Relaxed structures from a DFT study of interstitial H near the interface of amorphous HfO2 on amorphous InGa3Zn2O8

They can include metastable forms and reference structures, such as a clean host or a free molecule. Learned potentials proposed many of the starting structures, and made any amorphous part.

A periodic cell (Ga30HHf40In10O160Zn20, charge +1), relaxed in r2SCAN:
261
Lattice="11 0 0 0 11 0 0 0 25.96" pbc="T T T"
O 6.242 8.398 0.044
Ga 0.866 4.829 0.181
O 0.632 1.323 0.407
Ga 1.797 9.364 0.539
O 4.436 5.822 0.635
O 4.258 10.991 0.654
Zn 4.684 1.895 0.879
O 0.426 8.137 0.893
O 3.432 8.476 0.876
O 10.296 5.834 0.968
In 9.764 2.386 1.108
H 6.782 3.028 1.198
O 7.736 9.895 1.348
O 1.836 5.47 1.681
Zn 7.362 0.759 1.778
O 7.122 5.75 1.806
Zn 7.051 7.918 1.792
In 9.822 9.726 1.807
O 6.306 2.63 1.946
Ga 4.506 9.753 2.044
O 1.115 10.37 1.978
Ga 1.43 1.284 2.145
O 3.191 2.027 2.188
Ga 0.553 6.761 2.273
O 8.973 7.702 2.347
O 0.603 3.008 2.426
In 3.537 6.713 2.365
O 9.373 0.813 2.528
O 8.89 3.713 2.522
Ga 8.927 5.624 2.502
Zn 2.641 3.833 2.698
Zn 6.037 4.461 2.86
O 5.233 8.072 2.85
O 5.808 0.115 2.967
O 1.806 7.814 3.115
O 4.233 4.88 3.42
O 3.428 10.128 3.507
O 10.627 5.803 3.568
Zn 4.063 0.979 3.7
Ga 1.603 9.599 3.718
Ga 0.192 4.08 3.898
O 10.344 9.541 3.947
O 1.227 0.753 4.096
Zn 8.239 2.84 4.094
O 8.238 5.995 4.314
In 10.168 0.614 4.536
In 9.047 7.917 4.502
Ga 6.766 10.667 4.455
O 1.9 4.217 4.607
Ga 5.417 7.911 4.711
O 7.101 8.899 4.677
O 6.596 3.67 4.781
O 3.48 6.89 4.917
O 8.094 0.963 4.992
O 10.12 3.013 5.015
O 3.744 1.979 5.246
Ga 3.44 5.053 5.192
Ga 7.219 5.219 5.57
O 1.634 9.286 5.579
O 5.923 6.471 5.705
O 5.899 0.238 5.968
In 1.967 1.262 6.024
Zn 5.134 2.913 6.109
Ga 2.77 8.009 6.161
O 4.585 8.694 6.354
O 9.741 7.888 6.462
O 10.868 0.299 6.565
Zn 0.06 9.263 6.717
Ga 7.473 1.023 6.834
Ga 10.442 3.392 6.82
O 4.153 4.518 6.82
Ga 4.763 10.379 7.116
O 1.08 2.678 7.273
O 7.95 5.147 7.258
O 10.537 5.14 7.308
O 3.052 0.009 7.391
Zn 5.662 7.23 7.419
O 6.373 2.356 7.495
O 9.129 2.279 7.591
Ga 9.123 6.605 7.632
O 2.018 7.448 7.735
O 8.377 10.692 7.779
Ga 9.979 0.582 8.232
O 7.419 7.618 8.228
Zn 0.914 5.884 8.323
O 5.842 10.448 8.58
In 7.725 3.586 8.69
O 0.393 9.827 8.67
Ga 4.223 4.652 8.771
O 4.549 6.641 8.874
Ga 7.464 9.392 8.866
Ga 2.215 10.332 8.905
Zn 1.766 2.664 9.006
Zn 5.454 1.563 9.149
O 3.778 2.854 9.114
O 10.207 6.899 9.22
Ga 2.862 7.384 9.464
O 6.023 4.606 9.572
O 2.376 5.459 9.597
O 3.495 9.176 9.556
O 1.937 0.782 9.948
Ga 10.726 8.698 10.041
O 9.914 0.99 10.052
O 7.173 2.022 10.054
O 8.946 9.317 10.142
In 6.318 6.624 10.201
O 8.865 4.157 10.445
O 6.418 8.826 10.466
O 1.357 7.851 10.602
O 4.823 0.711 10.748
O 1.136 3.139 10.745
Ga 9.552 5.871 10.692
Ga 4.872 9.892 10.697
Ga 8.301 0.915 11.012
Zn 0.506 0.454 11.161
In 3.301 1.995 11.207
O 8.139 6.853 11.186
Ga 1.844 4.797 11.423
Zn 7.201 3.458 11.54
O 3.55 4.024 11.665
O 10.977 5.319 11.682
Ga 7.943 8.797 11.698
O 5.054 6.696 11.859
O 0.09 9.609 11.857
In 10.26 3.141 12.021
O 7.671 10.67 12.206
O 4.532 9.387 12.406
O 8.326 2.099 12.485
Ga 4.718 5.073 12.529
Ga 1.14 8.042 12.501
O 10.955 1.292 12.82
O 2.108 6.321 12.819
O 2.776 0.924 12.909
O 6.229 4.14 12.96
Zn 5.685 8.052 13.206
O 1.279 3.717 13.317
O 10.581 7.408 13.388
O 7.589 8.231 13.387
Zn 10.359 10.406 13.47
Zn 3.45 10.223 13.645
O 9.698 4.199 13.803
Hf 0.24 5.523 13.868
Hf 7.391 0.804 14.088
Hf 1.542 1.934 14.105
O 2.103 8.626 14.057
O 4.289 5.248 14.371
Zn 8.91 7.441 14.548
O 5.705 2.029 14.692
Hf 3.168 6.929 14.717
O 8.909 10.681 14.731
Hf 5.737 4.023 15.035
O 4.904 7.951 14.974
O 0.525 10.818 15.047
O 8.438 2.141 15.331
O 6.109 10.622 15.27
O 1.645 5.674 15.366
O 3.004 2.441 15.491
O 3.291 10.583 15.535
O 7.322 5.074 15.579
O 10.055 5.964 15.602
O 0.361 2.221 15.748
Hf 9.123 4.09 15.805
Hf 9.919 0.861 16.107
Hf 4.582 1.003 16.111
O 7.929 7.892 16.164
Hf 1.548 9.477 16.157
Hf 6.148 8.873 16.433
O 2.678 7.686 16.601
O 10.971 8.127 16.696
O 5.391 3.944 17.014
Hf 1.804 3.009 17.145
O 10.938 4.139 17.055
Hf 0.665 6.227 17.077
O 5.452 7.192 17.546
O 10.102 10.4 17.503
O 5.924 1.212 17.613
O 8.42 4.286 17.714
Hf 9.115 8.511 17.742
Hf 6.832 5.642 17.795
O 9.489 1.848 17.883
O 3.47 1.893 17.888
O 4.925 9.717 17.939
O 7.474 9.718 17.903
O 2.121 10.125 17.892
O 2.167 4.84 18.012
Hf 3.666 8.089 18.432
O 1.014 1.811 18.561
O 8.214 6.862 18.683
Hf 5.255 2.857 18.793
Hf 10.031 3.663 18.896
O 10.726 5.782 18.899
O 1.631 7.526 18.975
Hf 6.378 10.947 19.22
Hf 10.034 0.434 19.258
Hf 2.638 0.526 19.319
O 6.045 4.787 19.406
O 10.11 8.454 19.545
O 3.818 6.484 19.684
O 6.893 2.108 19.792
Hf 1.757 5.634 19.912
O 4.598 0.945 19.99
O 3.217 9.434 20.087
O 8.331 10.814 20.134
O 0.739 10.803 20.18
O 0.693 3.921 20.328
O 8.829 4.544 20.266
O 4.162 3.456 20.424
Hf 9.436 6.516 20.44
O 9.815 2.103 20.472
Hf 0.948 8.784 20.499
O 6.112 9.752 20.945
O 2.324 1.63 21.139
Hf 4.722 5.334 21.175
Hf 7.607 3.253 21.277
O 0.38 6.803 21.257
O 8.027 7.691 21.325
Hf 0.519 2.321 21.539
O 2.63 5.587 21.733
Hf 4.334 9.048 21.847
Hf 8.066 9.634 21.818
O 10.224 9.476 21.943
Hf 4.183 2.026 21.984
O 6.626 4.898 21.97
O 5.278 7.185 22.03
O 2.245 8.442 22.144
O 6.208 2.134 22.495
O 9.124 5.722 22.496
O 4.192 10.975 22.503
O 4.224 3.982 22.898
O 8.675 2.822 22.963
Hf 7.228 6.656 22.954
Hf 1.594 6.759 23.054
O 0.388 0.937 23.237
O 0.439 3.483 23.152
O 7.21 8.678 23.529
O 8.619 10.789 23.507
Hf 10.627 10.15 23.738
Hf 9.603 4.39 23.921
O 3.138 1.716 24.018
O 0.301 8.198 23.983
O 4.242 8.942 23.981
O 3.083 6.361 24.345
Hf 7.109 2.152 24.369
O 0.297 5.786 24.533
O 5.795 5.954 24.456
Hf 3.899 10.861 24.529
O 6.053 0.294 24.692
Hf 1.245 2.167 24.66
Hf 4.124 4.494 24.787
O 8.455 6.5 24.795
O 1.887 10.304 24.944
O 7.976 3.891 25.112
Hf 7.472 9.931 25.167
Hf 4.613 7.454 25.302
O 5.412 2.986 25.364
Hf 10.162 7.339 25.398
O 10.653 3.485 25.549
O 2.322 3.804 25.481
O 9.566 9.4 25.489
Zn 7.092 5.436 25.881
O 8.179 1.279 25.951

A periodic cell (Ga30HHf40In10O160Zn20, charge +1), relaxed in r2SCAN:
261
Lattice="11 0 0 0 11 0 0 0 25.96" pbc="T T T"
O 6.189 8.435 0.039
O 8.147 1.436 0.079
Ga 0.877 4.851 0.153
O 0.656 1.345 0.421
Ga 1.792 9.403 0.541
O 4.288 0.012 0.666
O 4.485 5.801 0.785
Zn 4.739 1.914 0.921
O 10.277 5.852 0.92
O 0.418 8.176 0.868
O 3.401 8.482 0.917
In 9.804 2.422 1.127
O 7.783 9.854 1.3
H 6.891 3.029 1.374
O 1.805 5.527 1.665
O 7.192 5.901 1.683
Zn 7.4 0.697 1.76
Zn 7.091 7.967 1.776
In 9.863 9.74 1.82
O 6.193 2.837 2.02
O 1.111 10.398 1.981
Ga 4.513 9.777 2.06
Ga 1.447 1.307 2.161
O 3.197 2.06 2.195
Zn 5.661 4.794 2.179
Ga 0.466 6.787 2.253
O 0.596 3.026 2.434
O 9.063 7.729 2.384
O 9.371 0.817 2.509
O 8.83 3.722 2.483
Ga 8.893 5.622 2.53
In 3.424 6.806 2.485
Zn 2.619 3.873 2.698
O 5.848 0.147 2.943
O 5.226 8.098 2.86
O 1.68 7.856 3.156
O 4.188 4.93 3.42
O 3.415 10.162 3.501
O 10.589 5.774 3.552
Zn 4.059 1.015 3.716
Ga 1.558 9.657 3.749
Ga 0.188 4.079 3.928
Zn 8.045 2.881 3.994
O 10.348 9.601 3.986
O 1.218 0.774 4.1
O 8.172 6.029 4.297
In 10.142 0.693 4.537
In 9.06 7.934 4.514
Ga 6.767 10.689 4.464
O 1.894 4.238 4.613
Ga 5.45 7.929 4.716
O 7.113 8.918 4.665
O 3.434 6.91 4.897
O 8.074 0.983 4.975
O 10.101 3.006 5.001
O 6.634 3.563 5.053
Ga 3.443 5.068 5.205
O 3.719 1.977 5.278
Ga 7.182 5.207 5.563
O 1.645 9.339 5.608
O 5.881 6.467 5.706
O 5.89 0.248 5.972
In 1.946 1.256 6.05
Zn 5.105 2.911 6.159
Ga 2.765 8.035 6.161
O 4.583 8.705 6.345
O 9.742 7.898 6.469
O 10.845 0.321 6.572
Zn 0.043 9.293 6.71
Ga 7.468 1.082 6.818
Ga 10.409 3.398 6.804
O 4.111 4.533 6.844
Ga 4.759 10.389 7.119
O 1.044 2.682 7.283
O 10.523 5.148 7.284
O 7.924 5.184 7.275
O 3.051 0.02 7.413
Zn 5.651 7.229 7.424
O 6.322 2.322 7.573
O 9.089 2.295 7.582
Ga 9.106 6.614 7.633
O 2.017 7.446 7.728
O 8.343 10.723 7.781
Ga 9.95 0.601 8.231
O 7.405 7.64 8.226
Zn 0.908 5.883 8.294
O 5.808 10.417 8.606
In 7.687 3.604 8.689
O 0.387 9.827 8.671
Ga 4.197 4.66 8.789
O 4.538 6.653 8.886
Ga 7.451 9.407 8.866
Ga 2.203 10.338 8.914
Zn 1.742 2.675 9.009
O 3.749 2.863 9.132
Zn 5.45 1.545 9.181
O 10.199 6.898 9.215
Ga 2.846 7.388 9.464
O 5.999 4.616 9.591
O 2.36 5.463 9.596
O 3.47 9.176 9.576
O 1.923 0.788 9.957
Ga 10.716 8.693 10.031
O 9.907 1.002 10.053
O 7.169 2.038 10.085
O 8.941 9.325 10.139
In 6.313 6.634 10.202
O 8.858 4.159 10.444
O 6.418 8.827 10.483
O 1.338 7.842 10.607
Ga 9.549 5.871 10.687
Ga 4.865 9.888 10.691
O 4.814 0.708 10.771
O 1.123 3.148 10.755
Ga 8.299 0.922 11.018
Zn 0.491 0.45 11.162
In 3.289 2.002 11.202
O 8.139 6.857 11.188
Ga 1.837 4.808 11.42
Zn 7.207 3.463 11.551
O 3.541 4.03 11.673
O 10.968 5.325 11.693
Ga 7.944 8.799 11.699
O 5.056 6.693 11.869
O 0.082 9.606 11.861
In 10.258 3.143 12.022
O 7.678 10.673 12.213
O 4.52 9.38 12.404
O 8.334 2.099 12.502
Ga 4.722 5.067 12.529
Ga 1.132 8.042 12.503
O 10.959 1.292 12.828
O 2.103 6.324 12.822
O 2.783 0.932 12.913
O 6.235 4.141 12.972
Zn 5.683 8.056 13.2
O 1.281 3.722 13.326
O 10.581 7.408 13.408
O 7.587 8.236 13.391
Zn 10.356 10.404 13.47
Zn 3.443 10.225 13.637
O 9.701 4.193 13.816
Hf 0.24 5.52 13.875
Hf 7.4 0.804 14.086
Hf 1.549 1.941 14.102
O 2.1 8.62 14.064
O 4.29 5.239 14.375
Zn 8.914 7.443 14.542
O 5.714 2.026 14.698
Hf 3.171 6.922 14.712
O 8.908 10.671 14.735
Hf 5.739 4.018 15.039
O 4.91 7.94 14.975
O 0.523 10.799 15.05
O 8.451 2.133 15.337
O 6.11 10.614 15.262
O 1.654 5.666 15.368
O 3.018 2.436 15.495
O 3.287 10.577 15.532
O 7.331 5.06 15.595
O 10.067 5.949 15.619
O 0.38 2.204 15.756
Hf 9.132 4.078 15.816
Hf 9.929 0.848 16.102
Hf 4.593 0.985 16.107
O 7.94 7.862 16.167
Hf 1.553 9.462 16.15
Hf 6.162 8.863 16.416
O 2.689 7.671 16.602
O 10.983 8.11 16.703
O 5.399 3.957 17.023
Hf 1.82 2.99 17.149
O 10.954 4.122 17.067
Hf 0.679 6.209 17.079
O 10.117 10.384 17.497
O 5.949 1.218 17.599
O 5.471 7.196 17.555
O 8.436 4.28 17.733
Hf 9.129 8.494 17.737
Hf 6.848 5.64 17.791
O 9.512 1.839 17.878
O 3.491 1.871 17.885
O 4.933 9.728 17.908
O 7.49 9.706 17.883
O 2.139 10.084 17.9
O 2.182 4.824 18.015
Hf 3.68 8.089 18.424
O 1.04 1.78 18.566
O 8.233 6.852 18.695
Hf 5.274 2.849 18.784
Hf 10.049 3.653 18.905
O 10.749 5.768 18.915
O 1.649 7.515 18.987
Hf 10.061 0.422 19.245
Hf 6.398 10.938 19.191
Hf 2.672 0.495 19.307
O 6.074 4.777 19.413
O 10.128 8.439 19.544
O 3.834 6.463 19.664
O 6.913 2.108 19.788
Hf 1.778 5.619 19.914
O 4.629 0.934 19.985
O 3.257 9.426 20.088
O 8.346 10.81 20.109
O 0.762 10.793 20.189
O 0.731 3.896 20.33
O 8.868 4.537 20.3
O 4.177 3.442 20.415
O 9.851 2.085 20.455
Hf 9.456 6.513 20.45
Hf 0.964 8.773 20.496
O 6.122 9.73 20.892
O 2.37 1.58 21.135
Hf 4.744 5.324 21.146
Hf 7.61 3.252 21.272
O 0.397 6.793 21.276
O 8.045 7.685 21.336
Hf 0.566 2.269 21.509
O 2.661 5.594 21.737
Hf 8.065 9.639 21.788
Hf 4.367 9.038 21.855
O 10.227 9.462 21.928
Hf 4.218 1.999 21.971
O 6.635 4.901 21.979
O 5.278 7.169 22.015
O 2.278 8.441 22.133
O 6.23 2.139 22.505
O 9.122 5.734 22.547
O 4.266 10.958 22.522
O 8.721 2.76 22.916
O 4.234 3.962 22.879
Hf 7.209 6.677 22.95
O 0.52 3.447 23.119
Hf 1.63 6.767 23.055
O 0.41 0.932 23.234
O 7.082 8.735 23.441
O 8.62 10.777 23.485
Hf 10.636 10.151 23.715
Hf 9.703 4.31 23.817
O 3.19 1.71 24.014
O 0.363 8.223 23.979
O 4.222 8.913 24.015
Hf 7.13 2.185 24.38
O 3.076 6.331 24.413
O 0.292 5.788 24.488
O 5.762 5.963 24.487
Hf 3.949 10.856 24.546
O 6.11 0.302 24.721
Hf 1.296 2.139 24.668
Hf 4.144 4.469 24.743
O 8.377 6.808 24.787
O 8.021 3.991 24.966
O 1.927 10.359 24.96
Hf 7.477 9.866 25.108
O 5.445 3.001 25.357
Hf 4.577 7.447 25.369
Hf 10.183 7.362 25.363
O 10.682 3.484 25.519
O 2.341 3.805 25.476
O 9.593 9.441 25.451
Zn 7.229 5.525 25.779

A periodic cell (Ga30HHf40In10O160Zn20, charge +1), relaxed in r2SCAN:
261
Lattice="11 0 0 0 11 0 0 0 25.96" pbc="T T T"
O 6.227 8.418 0.015
Ga 0.875 4.846 0.147
O 0.718 1.337 0.399
Ga 1.783 9.388 0.54
O 4.285 0.018 0.672
O 4.498 5.767 0.755
O 10.259 5.853 0.927
O 0.436 8.136 0.868
O 3.408 8.472 0.91
Zn 4.8 1.906 0.996
In 9.855 2.315 1.047
O 7.729 9.924 1.304
Zn 7.313 0.802 1.677
O 1.818 5.5 1.656
O 7.181 5.853 1.682
H 7.869 3.655 1.809
Zn 7.049 7.984 1.771
In 9.809 9.766 1.817
O 1.065 10.385 1.965
O 6.283 2.683 2.118
Zn 5.655 4.638 2.063
Ga 4.494 9.784 2.075
Ga 1.45 1.298 2.171
O 3.187 2.061 2.211
Ga 0.497 6.76 2.249
O 0.531 3.001 2.425
O 8.684 3.701 2.353
O 8.996 7.752 2.379
O 9.333 0.845 2.478
Ga 8.895 5.713 2.517
In 3.449 6.794 2.456
Zn 2.656 3.876 2.686
O 5.223 8.095 2.854
O 5.79 0.092 2.969
O 1.683 7.834 3.163
O 4.241 4.939 3.385
O 10.577 5.722 3.509
O 3.361 10.158 3.489
Zn 4.046 1.002 3.738
Zn 7.445 2.652 3.748
Ga 1.514 9.649 3.737
Ga 0.238 4.062 3.947
O 10.291 9.632 3.975
O 1.186 0.759 4.087
O 8.185 6.03 4.291
In 10.094 0.778 4.507
In 9.022 7.967 4.526
Ga 6.724 10.636 4.47
O 1.948 4.285 4.566
Ga 5.409 7.876 4.718
O 7.074 8.878 4.699
O 8.001 0.988 4.92
O 3.471 6.932 4.874
O 10.179 2.989 5.004
O 6.547 3.564 5.111
Ga 3.511 5.084 5.18
O 3.676 1.954 5.299
Ga 7.207 5.178 5.546
O 1.617 9.322 5.595
O 5.881 6.423 5.707
O 5.865 0.232 5.978
In 1.903 1.209 6.053
Zn 5.024 2.9 6.228
Ga 2.758 8.037 6.153
O 4.575 8.686 6.359
O 10.805 0.315 6.546
O 9.738 7.89 6.462
Zn 0.018 9.301 6.701
Ga 7.442 1.092 6.79
Ga 10.408 3.391 6.798
O 4.067 4.545 6.858
Ga 4.746 10.37 7.134
O 1.026 2.646 7.298
O 10.533 5.142 7.276
O 7.935 5.172 7.264
Zn 5.66 7.204 7.42
O 3.032 10.99 7.41
O 6.3 2.312 7.582
O 9.065 2.293 7.556
Ga 9.111 6.603 7.628
O 2.024 7.434 7.719
O 8.319 10.727 7.757
Ga 9.924 0.609 8.21
O 7.407 7.632 8.221
Zn 0.918 5.873 8.286
O 5.796 10.407 8.62
In 7.678 3.6 8.682
O 0.383 9.82 8.659
Ga 4.187 4.665 8.805
O 4.542 6.653 8.891
Ga 7.447 9.403 8.857
Ga 2.194 10.325 8.922
Zn 1.747 2.664 9.01
O 3.751 2.86 9.131
Zn 5.451 1.535 9.193
O 10.202 6.892 9.208
Ga 2.848 7.386 9.459
O 5.999 4.616 9.59
O 2.364 5.461 9.598
O 3.468 9.171 9.58
O 1.927 0.779 9.962
O 9.901 1.002 10.033
Ga 10.713 8.689 10.02
O 7.17 2.039 10.085
O 8.94 9.326 10.124
In 6.317 6.633 10.204
O 8.86 4.157 10.434
O 6.423 8.821 10.482
O 1.336 7.841 10.599
Ga 9.553 5.866 10.681
Ga 4.869 9.884 10.688
O 4.816 0.705 10.782
O 1.13 3.143 10.756
Ga 8.301 0.923 11.013
Zn 0.479 0.448 11.148
In 3.288 1.998 11.205
O 8.148 6.857 11.184
Ga 1.841 4.803 11.423
Zn 7.213 3.465 11.547
O 3.548 4.029 11.668
O 10.971 5.321 11.689
Ga 7.95 8.8 11.692
O 5.063 6.69 11.871
O 0.076 9.603 11.853
In 10.262 3.144 12.02
O 7.686 10.673 12.208
O 4.525 9.376 12.401
O 8.34 2.1 12.497
Ga 4.727 5.064 12.529
Ga 1.134 8.042 12.496
O 10.963 1.291 12.819
O 2.107 6.324 12.817
O 2.789 0.932 12.919
O 6.242 4.141 12.971
Zn 5.692 8.056 13.199
O 1.286 3.721 13.323
O 10.586 7.408 13.404
O 7.595 8.238 13.386
Zn 10.361 10.403 13.466
Zn 3.451 10.224 13.634
O 9.706 4.194 13.813
Hf 0.246 5.521 13.872
Hf 7.405 0.805 14.082
Hf 1.548 1.937 14.1
O 2.103 8.621 14.058
O 4.296 5.238 14.375
Zn 8.919 7.442 14.539
O 5.717 2.028 14.696
Hf 3.177 6.924 14.707
O 8.915 10.674 14.73
Hf 5.749 4.02 15.036
O 4.917 7.94 14.973
O 0.533 10.808 15.044
O 8.452 2.135 15.333
O 6.117 10.616 15.261
O 1.661 5.668 15.364
O 3.016 2.431 15.495
O 3.296 10.574 15.53
O 7.34 5.063 15.592
O 10.074 5.951 15.616
O 0.376 2.213 15.751
Hf 9.141 4.078 15.813
Hf 9.932 0.852 16.097
Hf 4.597 0.986 16.105
Hf 1.56 9.466 16.147
O 7.946 7.866 16.164
Hf 6.168 8.865 16.415
O 2.695 7.675 16.598
O 10.99 8.113 16.698
O 5.407 3.96 17.021
Hf 1.825 2.994 17.146
O 10.962 4.127 17.066
Hf 0.688 6.213 17.076
O 10.127 10.387 17.491
O 5.955 1.221 17.598
O 5.477 7.198 17.553
O 8.443 4.281 17.729
Hf 9.137 8.497 17.734
Hf 6.856 5.643 17.788
O 9.517 1.842 17.875
O 3.498 1.878 17.885
O 4.941 9.73 17.908
O 7.498 9.71 17.88
O 2.147 10.089 17.896
O 2.19 4.828 18.011
Hf 3.686 8.091 18.422
O 1.044 1.783 18.562
O 8.243 6.854 18.689
Hf 5.282 2.853 18.781
Hf 10.055 3.655 18.901
O 10.757 5.772 18.911
O 1.657 7.518 18.983
Hf 10.073 0.426 19.24
Hf 6.409 10.943 19.189
Hf 2.681 0.499 19.305
O 6.082 4.782 19.411
O 10.138 8.443 19.539
O 3.84 6.466 19.664
O 6.918 2.11 19.79
Hf 1.788 5.624 19.911
O 4.637 0.936 19.984
O 3.264 9.429 20.087
O 8.359 10.814 20.104
O 0.774 10.799 20.184
O 0.739 3.901 20.323
O 8.873 4.538 20.293
O 4.189 3.445 20.415
Hf 9.467 6.513 20.444
O 9.857 2.087 20.453
Hf 0.971 8.779 20.498
O 6.135 9.738 20.893
O 2.38 1.589 21.131
Hf 4.752 5.328 21.148
Hf 7.616 3.258 21.273
O 0.408 6.795 21.272
O 8.056 7.689 21.325
Hf 0.574 2.276 21.501
O 2.669 5.593 21.738
Hf 4.378 9.047 21.85
Hf 8.084 9.639 21.781
O 10.257 9.463 21.919
Hf 4.231 2.002 21.968
O 6.645 4.908 21.977
O 5.288 7.178 22.008
O 2.288 8.442 22.136
O 6.24 2.143 22.513
O 9.133 5.735 22.533
O 4.267 10.963 22.524
O 8.717 2.78 22.924
O 4.251 3.963 22.883
Hf 7.219 6.692 22.94
O 0.517 3.456 23.112
Hf 1.637 6.769 23.053
O 0.429 0.932 23.225
O 7.106 8.745 23.442
O 8.653 10.757 23.471
Hf 10.652 10.153 23.711
Hf 9.698 4.324 23.82
O 3.204 1.717 24.008
O 0.357 8.219 23.973
O 4.246 8.921 24.013
Hf 7.118 2.216 24.399
O 3.086 6.342 24.41
O 0.299 5.788 24.497
O 5.769 5.97 24.466
Hf 1.318 2.154 24.642
Hf 3.951 10.862 24.552
O 6.099 0.323 24.723
Hf 4.149 4.476 24.75
O 8.397 6.78 24.769
O 8.04 3.986 25.008
O 1.935 10.331 24.952
Hf 7.494 9.914 25.109
O 5.443 3.021 25.412
Hf 10.186 7.366 25.364
Hf 4.595 7.458 25.352
O 10.692 3.479 25.514
O 2.343 3.816 25.462
O 9.604 9.443 25.479
Zn 7.218 5.542 25.764
O 8.238 1.331 25.904
